Relaxed structures from a DFT study of acac adsorbed on Ni(111)

They can include metastable forms and reference structures, such as a clean host or a free molecule. Learned potentials proposed many of the starting structures, and made any amorphous part.

A slab (C5H7Ni64O2, net moment 39.2 μB), relaxed in rev-vdW-DF2 with the first 32 atoms held:
78
Lattice="9.8909 0 0 -4.9455 8.5658 0 0 0 22.5" pbc="T T F"
Ni 0 0 6
Ni 2.473 0 6
Ni 4.946 0 6
Ni 7.418 0 6
Ni -1.236 2.141 6
Ni 1.236 2.141 6
Ni 3.709 2.141 6
Ni 6.182 2.141 6
Ni -2.473 4.283 6
Ni 0 4.283 6
Ni 2.473 4.283 6
Ni 4.946 4.283 6
Ni -3.709 6.424 6
Ni -1.236 6.424 6
Ni 1.236 6.424 6
Ni 3.709 6.424 6
Ni 0 1.428 8.019
Ni 2.473 1.428 8.019
Ni 4.946 1.428 8.019
Ni 7.418 1.428 8.019
Ni -1.236 3.569 8.019
Ni 1.236 3.569 8.019
Ni 3.709 3.569 8.019
Ni 6.182 3.569 8.019
Ni -2.473 5.71 8.019
Ni 0 5.71 8.019
Ni 2.473 5.71 8.019
Ni 4.946 5.71 8.019
Ni -3.709 7.852 8.019
Ni -1.236 7.852 8.019
Ni 1.236 7.852 8.019
Ni 3.709 7.852 8.019
Ni 0.006 2.849 10.015
Ni 2.471 2.851 10.01
Ni 4.951 2.855 10.012
Ni 7.431 2.851 10.01
Ni -1.225 5.008 10.025
Ni 1.237 5.008 10.026
Ni 3.711 4.997 10.016
Ni 6.192 4.997 10.016
Ni 4.951 7.14 10.018
Ni 1.263 0.695 10.054
Ni 3.73 0.7 10.069
Ni 6.172 0.699 10.069
Ni 8.64 0.695 10.052
Ni -2.448 7.132 10.05
Ni 0.006 7.148 10.064
Ni 2.459 7.131 10.05
Ni 0.007 0.002 12.018
Ni -1.223 2.154 12.014
Ni 1.236 2.153 12.013
Ni 3.702 2.231 11.992
Ni 6.202 2.232 11.991
Ni 0.009 4.239 12.005
Ni -2.469 4.282 12.003
Ni 2.486 4.28 12.003
Ni 4.954 4.309 12.022
Ni 3.737 6.413 11.999
Ni 6.17 6.415 11.999
Ni 2.456 0.022 12.103
Ni 7.451 0.022 12.101
Ni -1.227 6.362 12.121
Ni 1.251 6.362 12.123
Ni 4.954 0.152 12.187
O -1.379 8.354 13.697
O 1.398 8.374 13.698
C 0.022 6.383 13.96
C -1.28 7.044 14
C 1.316 7.061 13.998
H 0.029 5.399 14.438
H -3.332 6.838 14.618
H 3.372 6.881 14.61
C -2.331 6.511 14.941
C 2.376 6.544 14.937
H -2.309 5.414 14.987
H 2.368 5.447 14.988
H 2.189 6.953 15.946
H -2.145 6.918 15.951

A slab (C5H7Ni64O2, net moment 39.2 μB), relaxed in rev-vdW-DF2 with the first 32 atoms held:
78
Lattice="9.8909 0 0 -4.9455 8.5658 0 0 0 22.5" pbc="T T F"
Ni 0 0 6
Ni 2.473 0 6
Ni 4.946 0 6
Ni 7.418 0 6
Ni -1.236 2.141 6
Ni 1.236 2.141 6
Ni 3.709 2.141 6
Ni 6.182 2.141 6
Ni -2.473 4.283 6
Ni 0 4.283 6
Ni 2.473 4.283 6
Ni 4.946 4.283 6
Ni -3.709 6.424 6
Ni -1.236 6.424 6
Ni 1.236 6.424 6
Ni 3.709 6.424 6
Ni 0 1.428 8.019
Ni 2.473 1.428 8.019
Ni 4.946 1.428 8.019
Ni 7.418 1.428 8.019
Ni -1.236 3.569 8.019
Ni 1.236 3.569 8.019
Ni 3.709 3.569 8.019
Ni 6.182 3.569 8.019
Ni -2.473 5.71 8.019
Ni 0 5.71 8.019
Ni 2.473 5.71 8.019
Ni 4.946 5.71 8.019
Ni -3.709 7.852 8.019
Ni -1.236 7.852 8.019
Ni 1.236 7.852 8.019
Ni 3.709 7.852 8.019
Ni 1.234 0.705 10.031
Ni 6.196 0.704 10.046
Ni 8.648 0.698 10.046
Ni 0.002 2.844 10.015
Ni 7.418 2.848 10.015
Ni 2.48 2.854 10.019
Ni 4.944 2.854 10.022
Ni -1.23 4.99 10.018
Ni 1.249 4.995 10.019
Ni 6.189 5.009 10.049
Ni -2.47 7.142 10.032
Ni 0.014 7.141 10.014
Ni 4.953 7.131 10.048
Ni 3.69 0.7 10.06
Ni 3.716 5.018 10.052
Ni 2.498 7.142 10.06
Ni 3.71 2.142 12.027
Ni -1.229 2.158 12.005
Ni 1.245 2.163 11.999
Ni 6.172 2.163 12.012
Ni -2.443 4.251 12.017
Ni 0.018 4.266 12.02
Ni 2.482 4.268 12.016
Ni 4.954 4.263 12.018
Ni -1.174 6.385 11.99
Ni 1.234 6.396 11.991
Ni -0.007 8.565 12.009
Ni 7.393 0.038 12.14
Ni 9.871 0.027 12.058
Ni -3.625 6.361 12.07
Ni -2.463 8.563 12.127
Ni 3.73 6.412 12.165
O -3.311 7.601 13.629
C -4.575 8.045 13.925
O 2.346 8.22 14.036
C 4.357 6.92 14.054
C 2.963 7.119 14.33
H 4.805 6.003 14.462
H 1.017 1.423 14.612
H 1.168 6.034 14.826
C 0.311 0.631 14.902
H 9.188 1.049 14.958
H 2.687 5.128 15.152
C 2.211 6.117 15.166
H 0.6 0.257 15.902
H 2.196 6.488 16.206

A slab (C5H7Ni64O2, net moment 39.3 μB), relaxed in rev-vdW-DF2 with the first 32 atoms held:
78
Lattice="9.8909 0 0 -4.9455 8.5658 0 0 0 22.5" pbc="T T F"
Ni 0 0 6
Ni 2.473 0 6
Ni 4.946 0 6
Ni 7.418 0 6
Ni -1.236 2.141 6
Ni 1.236 2.141 6
Ni 3.709 2.141 6
Ni 6.182 2.141 6
Ni -2.473 4.283 6
Ni 0 4.283 6
Ni 2.473 4.283 6
Ni 4.946 4.283 6
Ni -3.709 6.424 6
Ni -1.236 6.424 6
Ni 1.236 6.424 6
Ni 3.709 6.424 6
Ni 0 1.428 8.019
Ni 2.473 1.428 8.019
Ni 4.946 1.428 8.019
Ni 7.418 1.428 8.019
Ni -1.236 3.569 8.019
Ni 1.236 3.569 8.019
Ni 3.709 3.569 8.019
Ni 6.182 3.569 8.019
Ni -2.473 5.71 8.019
Ni 0 5.71 8.019
Ni 2.473 5.71 8.019
Ni 4.946 5.71 8.019
Ni -3.709 7.852 8.019
Ni -1.236 7.852 8.019
Ni 1.236 7.852 8.019
Ni 3.709 7.852 8.019
Ni 3.715 0.707 10.026
Ni 6.196 0.716 10.017
Ni 8.657 0.713 10.039
Ni -0.003 2.846 10.04
Ni 2.49 2.842 10.041
Ni 4.952 2.844 10.027
Ni 7.416 2.848 10.036
Ni 1.242 4.992 10.019
Ni 3.707 4.995 10.021
Ni 6.186 4.989 10.014
Ni -2.463 7.14 10.041
Ni 0.006 7.141 10.03
Ni 4.948 7.138 10.018
Ni 1.262 0.701 10.061
Ni -1.229 5.019 10.059
Ni 2.478 7.163 10.055
Ni -1.212 2.148 12.047
Ni 1.233 2.146 12.028
Ni 3.698 2.146 12.05
Ni -2.476 4.289 12.006
Ni 0.003 4.278 12.027
Ni 2.474 4.269 12.025
Ni 4.936 4.293 12.006
Ni 1.262 6.374 11.997
Ni 3.713 6.401 12.022
Ni 6.141 6.39 12
Ni -4.932 8.547 12.01
Ni 0.064 8.533 12.001
Ni 6.165 2.184 12.078
Ni -1.259 6.407 12.119
Ni 2.517 8.542 12.121
Ni -2.514 8.554 12.107
O -1.598 7.746 13.686
O 7.308 0.949 13.835
C 4.88 1.064 13.77
C -0.343 8.193 13.925
H 4.014 1.719 14.028
C 6.203 1.654 14.045
H 0.4 6.278 14.58
H 7.238 3.369 14.833
C 0.451 7.337 14.877
H 1.499 7.649 14.937
C 6.318 2.796 15.02
H 5.452 3.469 14.957
H -0.012 7.428 15.877
H 6.369 2.382 16.044

A slab (C5H7Ni64O2, net moment 39.2 μB), relaxed in rev-vdW-DF2 with the first 32 atoms held:
78
Lattice="9.8909 0 0 -4.9455 8.5658 0 0 0 22.5" pbc="T T F"
Ni 0 0 6
Ni 2.473 0 6
Ni 4.946 0 6
Ni 7.418 0 6
Ni -1.236 2.141 6
Ni 1.236 2.141 6
Ni 3.709 2.141 6
Ni 6.182 2.141 6
Ni -2.473 4.283 6
Ni 0 4.283 6
Ni 2.473 4.283 6
Ni 4.946 4.283 6
Ni -3.709 6.424 6
Ni -1.236 6.424 6
Ni 1.236 6.424 6
Ni 3.709 6.424 6
Ni 0 1.428 8.019
Ni 2.473 1.428 8.019
Ni 4.946 1.428 8.019
Ni 7.418 1.428 8.019
Ni -1.236 3.569 8.019
Ni 1.236 3.569 8.019
Ni 3.709 3.569 8.019
Ni 6.182 3.569 8.019
Ni -2.473 5.71 8.019
Ni 0 5.71 8.019
Ni 2.473 5.71 8.019
Ni 4.946 5.71 8.019
Ni -3.709 7.852 8.019
Ni -1.236 7.852 8.019
Ni 1.236 7.852 8.019
Ni 3.709 7.852 8.019
Ni 1.241 0.713 10.031
Ni 3.699 0.704 10.035
Ni 6.183 0.712 10.024
Ni 8.677 0.708 10.039
Ni 0.011 2.85 10.043
Ni 4.949 2.852 10.02
Ni 7.438 2.854 10.037
Ni 1.241 4.993 10.021
Ni 3.714 4.987 10.019
Ni 6.187 5.007 10.038
Ni -2.471 7.135 10.036
Ni -0.01 7.13 10.044
Ni 2.476 7.139 10.015
Ni 4.953 7.139 10.02
Ni 2.455 2.838 10.059
Ni -1.233 5.018 10.062
Ni 4.993 0.015 12.01
Ni 6.192 2.147 12.024
Ni -1.246 2.157 12.042
Ni 3.742 2.164 12.007
Ni 0.013 4.303 12.01
Ni 2.489 4.29 12.024
Ni 4.948 4.274 12.024
Ni 7.417 4.274 12.024
Ni 1.269 6.419 12.011
Ni 3.691 6.406 11.998
Ni 6.157 6.391 12.042
Ni 2.472 8.563 12.002
Ni 2.513 0.02 12.059
Ni 1.252 2.169 12.13
Ni 4.931 8.532 12.07
Ni -1.209 6.416 12.155
C -3.555 7.951 13.741
O 0.512 1.649 13.871
O -1.296 7.162 13.928
C 0.32 0.351 14.047
H -3.819 6.893 13.995
C -2.115 8.191 14.032
H 8.213 0.564 14.816
H 4.311 1 14.754
H 2.627 1.598 14.924
H 3.921 7.464 14.931
C 3.272 0.714 14.975
C 4.17 8.531 15.005
H 9.459 0.177 16.035
H 3.248 0.305 16.001

A slab (C5H7Ni64O2, net moment 39.2 μB), relaxed in rev-vdW-DF2 with the first 32 atoms held:
78
Lattice="9.8909 0 0 -4.9455 8.5658 0 0 0 22.5" pbc="T T F"
Ni 0 0 6
Ni 2.473 0 6
Ni 4.946 0 6
Ni 7.418 0 6
Ni -1.236 2.141 6
Ni 1.236 2.141 6
Ni 3.709 2.141 6
Ni 6.182 2.141 6
Ni -2.473 4.283 6
Ni 0 4.283 6
Ni 2.473 4.283 6
Ni 4.946 4.283 6
Ni -3.709 6.424 6
Ni -1.236 6.424 6
Ni 1.236 6.424 6
Ni 3.709 6.424 6
Ni 0 1.428 8.019
Ni 2.473 1.428 8.019
Ni 4.946 1.428 8.019
Ni 7.418 1.428 8.019
Ni -1.236 3.569 8.019
Ni 1.236 3.569 8.019
Ni 3.709 3.569 8.019
Ni 6.182 3.569 8.019
Ni -2.473 5.71 8.019
Ni 0 5.71 8.019
Ni 2.473 5.71 8.019
Ni 4.946 5.71 8.019
Ni -3.709 7.852 8.019
Ni -1.236 7.852 8.019
Ni 1.236 7.852 8.019
Ni 3.709 7.852 8.019
Ni 1.248 0.712 10.019
Ni 6.188 0.727 10.049
Ni 8.66 0.707 10.018
Ni 4.952 2.849 10.048
Ni 0.013 2.858 10.015
Ni 7.42 2.859 10.033
Ni 1.249 4.987 10.046
Ni 3.702 4.981 10.046
Ni 6.179 4.988 10.031
Ni -2.466 7.137 10.019
Ni -0.003 7.137 10.022
Ni 2.472 7.131 10.015
Ni 4.947 7.127 10.015
Ni 3.716 0.735 10.052
Ni 2.497 2.86 10.06
Ni -1.256 4.983 10.06
Ni -1.175 2.102 11.991
Ni 1.232 2.113 11.991
Ni -0.009 4.282 12.009
Ni -3.701 6.446 11.999
Ni -1.237 6.425 12.027
Ni 1.226 6.446 12.011
Ni 3.715 6.442 12.005
Ni -4.929 8.549 12.02
Ni 0.007 8.546 12.018
Ni 2.502 8.534 12.017
Ni -2.465 8.551 12.016
Ni 6.264 2.079 12.071
Ni -2.466 4.28 12.128
Ni 2.445 4.322 12.139
Ni 4.924 4.311 12.058
Ni 3.727 2.131 12.165
O 6.572 3.319 13.63
C 5.308 3.764 13.926
O 2.339 3.943 14.037
C 4.347 2.64 14.054
C 2.955 2.842 14.333
H 4.794 1.723 14.464
H 5.953 5.71 14.61
H 1.158 1.766 14.84
C 5.248 4.917 14.901
H 4.234 5.332 14.958
H 2.674 0.853 15.155
C 2.203 1.844 15.173
H 5.539 4.543 15.901
H 2.196 2.214 16.214
